Relaxed structures: P-4m2 Ga2AsP(001) [zincblende (100)] on P63/mmc WSe2(0001)

6 cells of Ga2AsP(001) on 10 of WSe2(0001), with [1-10] along [1-100]; the film is strained by +3.3% and −0.6% in the plane and −1.1% along its normal. The learned potential PET-MAD placed the film on the substrate, for up to three pairs of terminations. DFT then relaxed up to 6 Å on each side of the interface, with the rest of the substrate held and the rest of the film rigid, and the same atoms of each slab alone.

The interface (24 As, 48 Ga, 24 P, 80 Se and 40 W atoms), relaxed in r2SCAN+rVV10:
216
Lattice="0 5.7146 0 -16.4966 0 0 0 0 60.48" pbc="T T F"
Se -14.841 0.946 7.257
Se -11.541 0.946 7.257
Se -8.242 0.946 7.257
Se -4.942 0.946 7.257
Se -1.643 0.946 7.257
Se -16.49 3.803 7.257
Se -13.191 3.803 7.257
Se -9.892 3.803 7.257
Se -6.592 3.803 7.257
Se -3.293 3.803 7.257
W -16.493 1.898 8.921
W -13.194 1.898 8.921
W -9.894 1.898 8.921
W -6.595 1.898 8.921
W -3.296 1.898 8.921
W -14.843 4.755 8.921
W -11.544 4.755 8.921
W -8.245 4.755 8.921
W -4.945 4.755 8.921
W -1.646 4.755 8.921
Se -14.843 0.945 10.581
Se -11.544 0.945 10.581
Se -8.245 0.945 10.581
Se -4.945 0.945 10.581
Se -1.646 0.945 10.581
Se -16.493 3.803 10.581
Se -13.193 3.803 10.581
Se -9.894 3.803 10.581
Se -6.595 3.803 10.581
Se -3.296 3.803 10.581
Se -13.197 1.905 13.897
Se -9.898 1.905 13.897
Se -6.599 1.905 13.897
Se -3.299 1.905 13.897
Se 0 1.905 13.897
Se -14.847 4.762 13.897
Se -11.548 4.762 13.897
Se -8.248 4.762 13.897
Se -4.949 4.762 13.897
Se -1.65 4.762 13.897
W -14.847 0.952 15.563
W -11.548 0.952 15.563
W -8.248 0.952 15.563
W -4.949 0.952 15.563
W -1.65 0.952 15.563
W -13.197 3.81 15.563
W -9.898 3.81 15.563
W -6.599 3.81 15.563
W -3.299 3.81 15.563
W 0 3.81 15.563
Se -13.197 1.905 17.229
Se -9.898 1.905 17.229
Se -6.599 1.905 17.229
Se -3.299 1.905 17.229
Se 0 1.905 17.229
Se -14.847 4.762 17.229
Se -11.548 4.762 17.229
Se -8.248 4.762 17.229
Se -4.949 4.762 17.229
Se -1.65 4.762 17.229
Se -14.847 0.952 20.439
Se -11.548 0.952 20.439
Se -8.248 0.952 20.439
Se -4.949 0.952 20.439
Se -1.65 0.952 20.439
Se -13.197 3.81 20.439
Se -9.898 3.81 20.439
Se -6.599 3.81 20.439
Se -3.299 3.81 20.439
Se 0 3.81 20.439
W -13.197 1.905 22.105
W -9.898 1.905 22.105
W -6.599 1.905 22.105
W -3.299 1.905 22.105
W 0 1.905 22.105
W -14.847 4.762 22.105
W -11.548 4.762 22.105
W -8.248 4.762 22.105
W -4.949 4.762 22.105
W -1.65 4.762 22.105
Se -14.847 0.952 23.771
Se -11.548 0.952 23.771
Se -8.248 0.952 23.771
Se -4.949 0.952 23.771
Se -1.65 0.952 23.771
Se -13.197 3.81 23.771
Se -9.898 3.81 23.771
Se -6.599 3.81 23.771
Se -3.299 3.81 23.771
Se 0 3.81 23.771
Se -13.201 1.95 27.016
Se -9.905 1.941 27.019
Se -6.606 1.948 27.014
Se -3.303 1.944 27.019
Se -0.011 1.945 27.016
Se -14.856 4.806 27.024
Se -11.552 4.803 27.017
Se -8.258 4.8 27.027
Se -4.954 4.804 27.017
Se -1.656 4.796 27.024
W -14.855 1.006 28.681
W -11.555 0.991 28.687
W -8.252 1 28.686
W -4.957 0.998 28.682
W -1.656 0.99 28.688
W -9.914 3.84 28.688
W -6.598 3.847 28.682
W -3.31 3.846 28.687
W -0.008 3.84 28.689
W -13.197 3.854 28.682
Se -14.849 4.817 30.34
Se -8.26 4.797 30.34
Se -4.957 4.814 30.349
Se -9.905 1.933 30.357
Se -3.305 1.94 30.357
Se -0.009 1.938 30.357
Se -13.204 1.956 30.35
Se -6.601 1.953 30.351
Se -11.552 4.802 30.357
Se -1.659 4.791 30.352
Ga -8.565 4.807 33.38
Ga -14.089 4.796 33.454
Ga -3.062 4.806 33.504
As -12.482 0.711 33.709
As -6.972 0.721 33.73
As -1.479 0.739 33.735
As -15.672 3.156 33.741
As -10.169 3.184 33.716
As -4.655 3.161 33.715
Ga -14.069 1.937 35.233
Ga -3.073 1.948 35.242
Ga -8.573 1.95 35.221
Ga -11.318 4.806 35.24
Ga -5.828 4.795 35.242
Ga -0.322 4.806 35.253
P -15.437 0.513 36.585
P -9.942 0.521 36.573
P -4.446 0.512 36.578
P -12.699 3.374 36.574
P -7.206 3.373 36.577
P -1.707 3.381 36.586
Ga -11.321 1.945 37.895
Ga -5.825 1.945 37.895
Ga -0.324 1.946 37.898
Ga -14.067 4.797 37.904
Ga -8.574 4.805 37.899
Ga -3.076 4.806 37.907
As -12.697 0.517 39.319
As -7.198 0.517 39.319
As -1.7 0.517 39.319
As -15.447 3.375 39.319
As -9.948 3.375 39.319
As -4.449 3.375 39.319
Ga -14.071 1.945 40.743
Ga -8.572 1.945 40.743
Ga -3.074 1.945 40.743
Ga -11.322 4.803 40.743
Ga -5.823 4.803 40.743
Ga -0.324 4.803 40.743
P -15.445 0.517 42.07
P -9.946 0.517 42.07
P -4.447 0.517 42.07
P -12.696 3.375 42.07
P -7.197 3.375 42.07
P -1.698 3.375 42.07
Ga -11.321 1.943 43.398
Ga -5.822 1.943 43.398
Ga -0.324 1.943 43.398
Ga -14.071 4.8 43.398
Ga -8.572 4.8 43.398
Ga -3.073 4.8 43.398
As -12.697 0.517 44.82
As -7.198 0.517 44.82
As -1.7 0.517 44.82
As -15.447 3.375 44.82
As -9.948 3.375 44.82
As -4.449 3.375 44.82
Ga -14.071 1.945 46.244
Ga -8.572 1.945 46.244
Ga -3.074 1.945 46.244
Ga -11.322 4.803 46.244
Ga -5.823 4.803 46.244
Ga -0.324 4.803 46.244
P -15.445 0.517 47.571
P -9.946 0.517 47.571
P -4.447 0.517 47.571
P -12.696 3.375 47.571
P -7.197 3.375 47.571
P -1.698 3.375 47.571
Ga -11.321 1.943 48.899
Ga -5.822 1.943 48.899
Ga -0.324 1.943 48.899
Ga -14.071 4.8 48.899
Ga -8.572 4.8 48.899
Ga -3.073 4.8 48.899
As -12.698 0.51 50.306
As -7.199 0.51 50.306
As -1.7 0.51 50.306
As -15.448 3.381 50.305
As -9.95 3.381 50.305
As -4.451 3.381 50.305
Ga -14.073 1.946 51.743
Ga -8.575 1.946 51.743
Ga -3.076 1.946 51.743
Ga -11.323 4.801 51.763
Ga -5.824 4.801 51.763
Ga -0.326 4.801 51.763
P -15.298 0.382 53.166
P -9.8 0.382 53.166
P -4.301 0.382 53.166
P -12.851 3.515 53.166
P -7.353 3.515 53.166
P -1.854 3.515 53.166
Ga -11.331 1.944 53.267
Ga -5.832 1.944 53.267
Ga -0.333 1.944 53.267

The strained slab of P-4m2 Ga2AsP(001) [zincblende (100)] alone (24 As, 48 Ga and 24 P atoms), relaxed in r2SCAN+rVV10:
96
Lattice="0 5.7146 0 -16.4966 0 0 0 0 33.6" pbc="T T F"
Ga -14.071 4.799 6.915
Ga -8.572 4.798 6.915
Ga -3.073 4.798 6.915
As -12.479 0.718 7.069
As -6.979 0.717 7.069
As -1.481 0.717 7.068
As -15.663 3.165 7.069
As -10.163 3.164 7.069
As -4.665 3.163 7.069
Ga -14.072 1.941 8.587
Ga -8.572 1.94 8.587
Ga -3.074 1.939 8.587
Ga -11.322 4.798 8.601
Ga -5.823 4.797 8.601
Ga -0.325 4.798 8.602
P -15.441 0.51 9.94
P -9.942 0.51 9.94
P -4.443 0.51 9.94
P -12.702 3.37 9.94
P -7.203 3.369 9.94
P -1.704 3.369 9.94
Ga -11.323 1.939 11.259
Ga -5.823 1.938 11.259
Ga -0.325 1.939 11.259
Ga -14.072 4.796 11.265
Ga -8.573 4.796 11.265
Ga -3.074 4.796 11.265
As -12.697 0.509 12.68
As -7.198 0.509 12.68
As -1.699 0.509 12.68
As -15.446 3.367 12.68
As -9.947 3.367 12.68
As -4.448 3.367 12.68
Ga -14.071 1.937 14.104
Ga -8.572 1.937 14.104
Ga -3.073 1.937 14.104
Ga -11.321 4.795 14.104
Ga -5.822 4.795 14.104
Ga -0.324 4.795 14.104
P -15.444 0.509 15.431
P -9.945 0.509 15.431
P -4.447 0.509 15.431
P -12.695 3.367 15.431
P -7.196 3.367 15.431
P -1.697 3.367 15.431
Ga -11.321 1.935 16.759
Ga -5.822 1.935 16.759
Ga -0.323 1.935 16.759
Ga -14.07 4.792 16.759
Ga -8.571 4.792 16.759
Ga -3.072 4.792 16.759
As -12.697 0.509 18.181
As -7.198 0.509 18.181
As -1.699 0.509 18.181
As -15.446 3.367 18.181
As -9.947 3.367 18.181
As -4.448 3.367 18.181
Ga -14.071 1.937 19.605
Ga -8.572 1.937 19.605
Ga -3.073 1.937 19.605
Ga -11.321 4.795 19.605
Ga -5.822 4.795 19.605
Ga -0.324 4.795 19.605
P -15.444 0.509 20.932
P -9.945 0.509 20.932
P -4.447 0.509 20.932
P -12.695 3.367 20.932
P -7.196 3.367 20.932
P -1.697 3.367 20.932
Ga -11.321 1.935 22.26
Ga -5.822 1.935 22.26
Ga -0.323 1.935 22.26
Ga -14.07 4.792 22.26
Ga -8.571 4.792 22.26
Ga -3.072 4.792 22.26
As -12.697 0.502 23.667
As -7.198 0.502 23.667
As -1.699 0.502 23.667
As -15.448 3.373 23.666
As -9.949 3.373 23.666
As -4.45 3.373 23.666
Ga -14.073 1.938 25.104
Ga -8.574 1.938 25.104
Ga -3.075 1.938 25.104
Ga -11.322 4.793 25.124
Ga -5.824 4.793 25.124
Ga -0.325 4.793 25.124
P -15.298 0.374 26.527
P -9.799 0.374 26.527
P -4.3 0.374 26.527
P -12.851 3.507 26.527
P -7.352 3.507 26.527
P -1.853 3.507 26.527
Ga -11.33 1.936 26.628
Ga -5.831 1.936 26.628
Ga -0.333 1.936 26.628

The interface (24 As, 48 Ga, 24 P, 80 Se and 40 W atoms), relaxed in r2SCAN+rVV10:
216
Lattice="0 5.7146 0 -16.4966 0 0 0 0 60.48" pbc="T T F"
Se -14.841 0.946 7.288
Se -11.541 0.946 7.288
Se -8.242 0.946 7.288
Se -4.942 0.946 7.288
Se -1.643 0.946 7.288
Se -16.49 3.803 7.288
Se -13.191 3.803 7.288
Se -9.892 3.803 7.288
Se -6.592 3.803 7.288
Se -3.293 3.803 7.288
W -16.493 1.898 8.951
W -13.194 1.898 8.951
W -9.894 1.898 8.951
W -6.595 1.898 8.951
W -3.296 1.898 8.951
W -14.843 4.755 8.951
W -11.544 4.755 8.951
W -8.245 4.755 8.951
W -4.945 4.755 8.951
W -1.646 4.755 8.951
Se -14.843 0.945 10.612
Se -11.544 0.945 10.612
Se -8.245 0.945 10.612
Se -4.945 0.945 10.612
Se -1.646 0.945 10.612
Se -16.493 3.803 10.612
Se -13.193 3.803 10.612
Se -9.894 3.803 10.612
Se -6.595 3.803 10.612
Se -3.296 3.803 10.612
Se -13.197 1.905 13.928
Se -9.898 1.905 13.928
Se -6.599 1.905 13.928
Se -3.299 1.905 13.928
Se 0 1.905 13.928
Se -14.847 4.762 13.928
Se -11.548 4.762 13.928
Se -8.248 4.762 13.928
Se -4.949 4.762 13.928
Se -1.65 4.762 13.928
W -14.847 0.952 15.594
W -11.548 0.952 15.594
W -8.248 0.952 15.594
W -4.949 0.952 15.594
W -1.65 0.952 15.594
W -13.197 3.81 15.594
W -9.898 3.81 15.594
W -6.599 3.81 15.594
W -3.299 3.81 15.594
W 0 3.81 15.594
Se -13.197 1.905 17.26
Se -9.898 1.905 17.26
Se -6.599 1.905 17.26
Se -3.299 1.905 17.26
Se 0 1.905 17.26
Se -14.847 4.762 17.26
Se -11.548 4.762 17.26
Se -8.248 4.762 17.26
Se -4.949 4.762 17.26
Se -1.65 4.762 17.26
Se -14.847 0.952 20.469
Se -11.548 0.952 20.469
Se -8.248 0.952 20.469
Se -4.949 0.952 20.469
Se -1.65 0.952 20.469
Se -13.197 3.81 20.469
Se -9.898 3.81 20.469
Se -6.599 3.81 20.469
Se -3.299 3.81 20.469
Se 0 3.81 20.469
W -13.197 1.905 22.136
W -9.898 1.905 22.136
W -6.599 1.905 22.136
W -3.299 1.905 22.136
W 0 1.905 22.136
W -14.847 4.762 22.136
W -11.548 4.762 22.136
W -8.248 4.762 22.136
W -4.949 4.762 22.136
W -1.65 4.762 22.136
Se -14.847 0.952 23.802
Se -11.548 0.952 23.802
Se -8.248 0.952 23.802
Se -4.949 0.952 23.802
Se -1.65 0.952 23.802
Se -13.197 3.81 23.802
Se -9.898 3.81 23.802
Se -6.599 3.81 23.802
Se -3.299 3.81 23.802
Se 0 3.81 23.802
Se -13.196 1.958 27.046
Se -6.603 1.954 27.043
Se -3.298 1.953 27.049
Se -0.006 1.953 27.047
Se -11.546 4.812 27.046
Se -4.95 4.812 27.048
Se -9.899 1.948 27.05
Se -14.852 4.814 27.057
Se -8.253 4.806 27.058
Se -1.65 4.805 27.054
W -14.849 1.018 28.713
W -11.55 1 28.718
W -8.247 1.007 28.718
W -4.953 1.008 28.71
W -1.651 0.997 28.719
W -9.911 3.847 28.719
W -0.005 3.846 28.721
W -13.189 3.863 28.712
W -6.594 3.851 28.714
W -3.303 3.856 28.717
Se -9.899 1.941 30.389
Se -0.006 1.944 30.39
Se -13.197 1.967 30.38
Se -6.595 1.958 30.385
Se -3.302 1.951 30.386
Se -14.843 4.825 30.366
Se -11.548 4.813 30.387
Se -8.257 4.8 30.369
Se -4.952 4.826 30.375
Se -1.652 4.8 30.384
Ga -14.311 4.814 33.384
Ga -8.768 4.832 33.355
Ga -3.281 4.825 33.484
P -12.77 0.656 33.681
P -7.251 0.684 33.708
P -1.766 0.691 33.707
P -15.829 3.247 33.715
P -4.801 3.246 33.696
P -10.306 3.276 33.682
Ga -14.287 1.959 35.088
Ga -8.787 1.973 35.084
Ga -3.288 1.966 35.11
Ga -11.535 4.823 35.1
Ga -6.043 4.819 35.11
Ga -0.536 4.828 35.121
As -15.657 0.544 36.545
As -10.166 0.549 36.531
As -4.668 0.54 36.545
As -12.906 3.383 36.531
As -7.415 3.388 36.54
As -1.912 3.391 36.549
Ga -8.79 4.828 37.949
Ga -11.536 1.965 37.958
Ga -6.041 1.967 37.961
Ga -0.536 1.965 37.963
Ga -14.281 4.817 37.951
Ga -3.29 4.824 37.958
P -12.911 0.537 39.284
P -7.412 0.537 39.284
P -1.913 0.537 39.284
P -15.66 3.394 39.284
P -10.161 3.394 39.284
P -4.663 3.394 39.284
Ga -14.286 1.962 40.612
Ga -8.787 1.962 40.612
Ga -3.288 1.962 40.612
Ga -11.537 4.819 40.612
Ga -6.038 4.819 40.612
Ga -0.539 4.819 40.612
As -15.662 0.537 42.034
As -10.163 0.537 42.034
As -4.664 0.537 42.034
As -12.912 3.394 42.034
As -7.414 3.394 42.034
As -1.915 3.394 42.034
Ga -11.537 1.965 43.458
Ga -6.038 1.965 43.458
Ga -0.539 1.965 43.458
Ga -14.287 4.822 43.458
Ga -8.788 4.822 43.458
Ga -3.289 4.822 43.458
P -12.911 0.537 44.785
P -7.412 0.537 44.785
P -1.913 0.537 44.785
P -15.66 3.394 44.785
P -10.161 3.394 44.785
P -4.663 3.394 44.785
Ga -14.286 1.962 46.113
Ga -8.787 1.962 46.113
Ga -3.288 1.962 46.113
Ga -11.537 4.819 46.113
Ga -6.038 4.819 46.113
Ga -0.539 4.819 46.113
As -15.662 0.537 47.536
As -10.163 0.537 47.536
As -4.664 0.537 47.536
As -12.912 3.394 47.536
As -7.414 3.394 47.536
As -1.915 3.394 47.536
Ga -11.537 1.965 48.959
Ga -6.038 1.965 48.959
Ga -0.539 1.965 48.959
Ga -14.287 4.822 48.959
Ga -8.788 4.822 48.959
Ga -3.289 4.822 48.959
P -12.906 0.539 50.278
P -7.407 0.539 50.278
P -1.908 0.539 50.278
P -15.668 3.393 50.276
P -10.169 3.393 50.276
P -4.67 3.393 50.276
Ga -14.287 1.966 51.632
Ga -8.788 1.966 51.632
Ga -3.289 1.966 51.632
Ga -11.538 4.82 51.645
Ga -6.039 4.82 51.645
Ga -0.54 4.82 51.645
As -15.446 0.332 53.149
As -9.948 0.332 53.149
As -4.449 0.332 53.149
As -13.135 3.603 53.15
As -7.636 3.603 53.15
As -2.137 3.603 53.15
Ga -11.546 1.963 53.245
Ga -6.048 1.963 53.245
Ga -0.549 1.963 53.245

The strained slab of P-4m2 Ga2AsP(001) [zincblende (100)] alone (24 As, 48 Ga and 24 P atoms), relaxed in r2SCAN+rVV10:
96
Lattice="0 5.7146 0 -16.4966 0 0 0 0 33.6" pbc="T T F"
Ga -14.284 4.82 6.91
Ga -8.785 4.82 6.909
Ga -3.287 4.82 6.91
P -12.759 0.67 7.069
P -7.261 0.67 7.068
P -1.762 0.67 7.069
P -15.809 3.255 7.069
P -10.31 3.255 7.068
P -4.811 3.255 7.069
Ga -14.284 1.962 8.476
Ga -8.785 1.963 8.476
Ga -3.287 1.963 8.476
Ga -11.535 4.819 8.496
Ga -6.036 4.82 8.496
Ga -0.537 4.82 8.497
As -15.661 0.543 9.93
As -10.162 0.543 9.929
As -4.663 0.543 9.929
As -12.907 3.381 9.929
As -7.408 3.382 9.929
As -1.909 3.382 9.93
Ga -14.284 4.819 11.341
Ga -8.786 4.819 11.341
Ga -3.287 4.819 11.341
Ga -11.535 1.961 11.351
Ga -6.036 1.961 11.351
Ga -0.537 1.961 11.351
P -12.909 0.531 12.67
P -7.41 0.531 12.67
P -1.911 0.531 12.67
P -15.658 3.388 12.67
P -10.159 3.388 12.67
P -4.66 3.388 12.67
Ga -14.284 1.957 13.998
Ga -8.785 1.957 13.998
Ga -3.286 1.957 13.998
Ga -11.534 4.814 13.998
Ga -6.035 4.814 13.998
Ga -0.537 4.814 13.998
As -15.66 0.531 15.421
As -10.161 0.531 15.421
As -4.662 0.531 15.421
As -12.91 3.388 15.421
As -7.411 3.388 15.421
As -1.913 3.388 15.421
Ga -11.535 1.959 16.844
Ga -6.036 1.959 16.844
Ga -0.537 1.959 16.844
Ga -14.284 4.816 16.844
Ga -8.786 4.816 16.844
Ga -3.287 4.816 16.844
P -12.909 0.531 18.171
P -7.41 0.531 18.171
P -1.911 0.531 18.171
P -15.658 3.388 18.171
P -10.159 3.388 18.171
P -4.66 3.388 18.171
Ga -14.284 1.957 19.499
Ga -8.785 1.957 19.499
Ga -3.286 1.957 19.499
Ga -11.534 4.814 19.499
Ga -6.035 4.814 19.499
Ga -0.537 4.814 19.499
As -15.66 0.531 20.922
As -10.161 0.531 20.922
As -4.662 0.531 20.922
As -12.91 3.388 20.922
As -7.411 3.388 20.922
As -1.913 3.388 20.922
Ga -11.535 1.959 22.345
Ga -6.036 1.959 22.345
Ga -0.537 1.959 22.345
Ga -14.284 4.816 22.345
Ga -8.786 4.816 22.345
Ga -3.287 4.816 22.345
P -12.904 0.533 23.664
P -7.405 0.533 23.664
P -1.906 0.533 23.664
P -15.665 3.387 23.662
P -10.167 3.387 23.662
P -4.668 3.387 23.662
Ga -14.285 1.961 25.018
Ga -8.786 1.961 25.018
Ga -3.287 1.961 25.018
Ga -11.536 4.815 25.031
Ga -6.037 4.815 25.031
Ga -0.538 4.815 25.031
As -15.444 0.326 26.535
As -9.945 0.326 26.535
As -4.447 0.326 26.535
As -13.133 3.597 26.536
As -7.634 3.597 26.536
As -2.135 3.597 26.536
Ga -11.544 1.958 26.631
Ga -6.045 1.958 26.631
Ga -0.546 1.958 26.631
